Relaxed surfaces of GaCd2ZnSi2SAs5 (P1)

Miller indices refer to the conventional cell with roughly a = 6.9 Å, b = 6.9 Å, c = 6.9 Å, alpha = 99.6°, beta = 99.6°, gamma = 120.0°. A slab's termination, or an adsorbate's site, needn't be the most stable one. Unless it was free, the lattice is the bulk crystal's, which may come from another functional.

A (1-10) slab (10 As, 4 Cd, 2 Ga, 2 S, 4 Si and 2 Zn atoms), relaxed in r2SCAN with the first 8 atoms held:
24
Lattice="6.908 0 0 2.1258 6.5976 0 0 0 24.5644" pbc="T T F"
S 2.064 4.206 11.14
Cd 4.464 3.326 11.246
As 4.582 0.651 11.294
Ga 2.197 6.491 11.268
As 1.179 0.696 13.27
Cd 1.13 3.28 13.325
Si 5.526 6.592 13.298
As 5.584 4.23 13.485
As 2.193 3.894 6.834
As 4.334 0.909 7.314
Cd 8.836 6.354 7.576
Si 4.112 3.194 7.768
Zn 1.232 3.314 9.076
As 5.741 4.227 9.064
Si 3.412 0.022 9.285
As 1.239 0.881 9.388
As 4.634 0.934 15.117
Zn 0.072 0.052 15.368
Si 4.501 3.31 15.409
As 2.318 4.186 15.497
Ga 7.671 3.017 16.875
Cd 5.273 6.3 16.884
S 0.944 0.852 17.415
As 5.463 3.763 17.507

A (1-10) slab (10 As, 4 Cd, 2 Ga, 2 S, 4 Si and 2 Zn atoms), relaxed in r2SCAN with the first 8 atoms held:
24
Lattice="6.908 0 0 2.1258 6.5976 0 0 0 24.7797" pbc="T T F"
As 4.617 0.922 11.191
Zn 0.045 0.006 11.336
Si 4.463 3.311 11.421
As 2.289 4.165 11.509
S 1.002 0.894 13.27
Cd 3.403 0.014 13.377
Ga 1.135 3.179 13.399
As 5.647 3.936 13.425
S 2.095 4.199 6.994
As 4.375 0.434 7.191
Cd 4.199 2.995 7.738
Ga 8.736 6.273 7.768
Si 3.435 0.004 9.308
As 1.205 0.745 9.3
Cd 1.16 3.349 9.271
As 5.603 4.246 9.565
Si 4.476 3.277 15.432
As 2.25 3.981 15.401
As 4.617 0.912 15.578
Cd 2.333 6.571 15.607
Si 5.198 6.484 16.964
Zn 7.755 2.974 17.061
As 5.519 4.152 17.359
As 1.23 0.737 17.97

A (112) slab (25 As, 10 Cd, 5 Ga, 5 S, 10 Si and 5 Zn atoms), relaxed in r2SCAN with the first 12 atoms held:
60
Lattice="11.1865 0 0 -0.0136 12.1605 0 0 0 22.81" pbc="T T F"
As 9.851 3.881 11.34
As 9.772 8.305 11.28
S 4.105 12.04 11.264
Si 8.321 2.038 11.376
As 4.276 4.199 11.422
Cd 8.335 6.066 11.353
Zn 2.808 10.106 11.42
Si 8.324 10.191 11.357
As 9.663 0.035 11.546
Cd 2.818 2.065 11.457
Ga 2.763 6.089 11.534
As 4.13 8.091 11.536
As 4.182 8.422 6.859
S 9.818 12.023 6.896
As 4.359 3.81 7.112
As 10.143 4.205 7.197
As 10.042 8.127 7.251
As 4.145 0.022 7.411
Cd 8.805 1.999 7.639
Cd 3.104 6.102 7.618
Zn 8.844 10.189 7.758
Si 3.126 2.118 7.934
Ga 8.851 6.121 7.867
Si 3.077 10.081 7.886
S 6.926 6.007 9.081
Cd 10.945 12.118 9.162
As 1.271 2.153 9.296
Zn 5.572 4.041 9.319
Si 11.118 4.125 9.314
Si 11.11 8.095 9.325
Cd 5.474 8.164 9.261
As 1.354 10.006 9.433
As 7.067 10.239 9.385
Ga 5.619 0.015 9.466
As 6.96 2.043 9.466
As 1.266 6.107 9.552
As 6.989 2.216 13.32
S 1.317 6.008 13.346
As 7.036 9.975 13.332
Si 5.563 4.117 13.375
Si 5.551 8.106 13.4
As 1.359 10.192 13.433
Cd 5.546 12.156 13.397
As 1.222 2.07 13.607
Zn 11.041 4.167 13.604
As 6.886 6.11 13.589
Ga 11.103 12.149 13.642
Cd 10.956 8.058 13.744
Si 3.111 1.923 14.832
Si 3.138 10.318 14.83
Cd 3.2 6.113 15.032
Zn 8.741 9.955 15.083
Cd 8.838 2.204 15.196
Ga 8.777 6.152 15.296
As 4.433 3.775 15.44
As 4.427 8.453 15.477
S 9.754 12.012 15.463
As 4.132 0.041 15.751
As 10.117 4.279 15.854
As 9.793 8.124 16.101

A (100) slab (10 As, 4 Cd, 2 Ga, 2 S, 4 Si and 2 Zn atoms), relaxed in r2SCAN with the first 9 atoms held:
24
Lattice="6.908 0 0 1.0643 6.911 0 0 0 25.1643" pbc="T T F"
As 7.025 5.864 10.466
Si 2.339 5.555 11.097
As 2.491 0.706 11.156
Zn 4.827 0.398 12.031
S 5.785 2.522 12.17
Cd 1.277 2.197 12.995
As 2.397 4.596 13.264
Cd 4.851 4.004 14.023
As 6.01 6.302 14.26
As 3.354 1.156 7.162
Cd 3.667 5.802 7.913
As 7.126 2.681 8.242
Cd 5.601 0.596 8.448
Si 2.266 1.976 9.093
As 3.518 3.982 9.686
Ga 5.997 3.663 10.154
Si 1.266 5.827 14.942
As 1.502 0.907 15.34
Ga 3.933 0.453 16.199
Si 7.216 2.651 16.263
As 4.949 2.671 16.41
As 1.295 4.623 16.988
Zn 3.727 4.591 17.266
S 4.694 6.379 18.134

A (010) slab (10 As, 4 Cd, 2 Ga, 2 S, 4 Si and 2 Zn atoms), relaxed in r2SCAN with the first 8 atoms held:
24
Lattice="6.908 0 0 -1.0614 6.924 0 0 0 25.2455" pbc="T T F"
Si 1.273 1.404 11.024
As 1.332 6.232 11.119
Cd 3.786 6.546 12.029
S 4.72 4.184 12.262
Cd 0.213 4.699 12.984
As 1.427 2.345 13.232
Zn 3.763 2.91 13.967
As 4.897 0.811 14.325
As 2.492 5.813 7.263
Cd 2.701 1.155 7.893
As 6.014 4.395 8.234
Zn 4.565 6.282 8.516
Si 1.205 4.998 9.07
As 2.455 2.987 9.641
Ga 4.931 3.28 10.117
As 6.022 1.081 10.196
Si 0.199 1.199 14.925
As 0.445 6.117 15.309
As 3.896 4.256 16.074
Si 6.172 4.349 16.164
Ga 2.902 6.481 16.196
As 0.159 2.383 16.981
Cd 2.76 2.347 17.431
S 3.766 0.299 18.244
